Fr2NaBiH2F4 (I4/mmm)

This crystal was modelled from Fr2RbBiF6 (Fm-3m; itself a constructed crystal) by replacing 33.3% of the F by H in an ordered pattern, then replacing Rb by Na.

Method
r2SCAN: meta-GGA DFT, gave the structure
HSE06: hybrid DFT, relaxed for itself
PBEsol: plane-wave DFT, relaxed for itself

Computing times, on virtual CPUs of a shared Intel Xeon server
Method | k-points | One run
r2SCAN | 5×5×5 | 72 s on 1 CPU
PBEsol | 5×5×5 | 58 s on 1 CPU
r2SCAN+D3(BJ) | 5×5×5 | 38 s on 1 CPU
r2SCANh | 3×3×3 | 1.9 min on 1 CPU
HSE06 | 3×3×3 | 2 min on 1 CPU
One run is the wall time to compute the 10-atom cell from scratch, at fixed geometry with those k-points, plus any analysis of its bands, orbitals and charges, which differs between methods. Semilocal runs correct the energies, forces and stresses of r2SCANh and HSE06 for a coarse k-mesh, and a single run's time leaves them out.

Spin-orbit coupling is left out of the properties listed below, though the crystal holds Bi. The HSE06 k-mesh is coarse, which can put its gap about 0.05 eV off.

Structure
data_Fr2NaBiH2F4
_symmetry_space_group_name_H-M 'I4/mmm'
_symmetry_Int_Tables_number 139
_cell_length_a 6.544
_cell_length_b 6.544
_cell_length_c 9.303
_cell_angle_alpha 90
_cell_angle_beta 90
_cell_angle_gamma 90
loop_
_atom_site_label
_atom_site_fract_x
_atom_site_fract_y
_atom_site_fract_z
F1 0.2525 0.2525 0
H1 0 0 0.263
Na1 0 0 0
Bi1 0 0 0.5
Fr1 0 0.5 0.25

Na has 4 F at 2.34 and 2 H at 2.45 Å; Bi has 4 F at 2.29 and 2 H at 2.20 Å.

Properties
Property | Method and value
Band gap (eV) | r2SCAN gives 2.74, HSE06 gives 3.24, PBEsol gives 2.17
Formation energy (eV/atom) | r2SCAN gives −1.865, HSE06 gives −1.734, PBEsol gives −1.719
Volume per atom (Å³) | r2SCAN gives 19.92, HSE06 gives 20.47, PBEsol gives 19.60
Mean static permittivity | r2SCAN gives 10.8, PBEsol gives 12.1
Bulk modulus (GPa) | HSE06 gives 26, PBEsol gives 28
Harmonic-mean electron mass (m_e) | r2SCAN gives 0.676, HSE06 gives 0.642, PBEsol gives 0.611

In r2SCAN the gap is indirect.

Stability
At 0 K, r2SCAN finds no imaginary vibration at the zone centre, though the machine-learned potential PET-MAD-S 1.6 finds it unstable, with imaginary vibration in a supercell of 80 atoms (down to 66i cm⁻¹).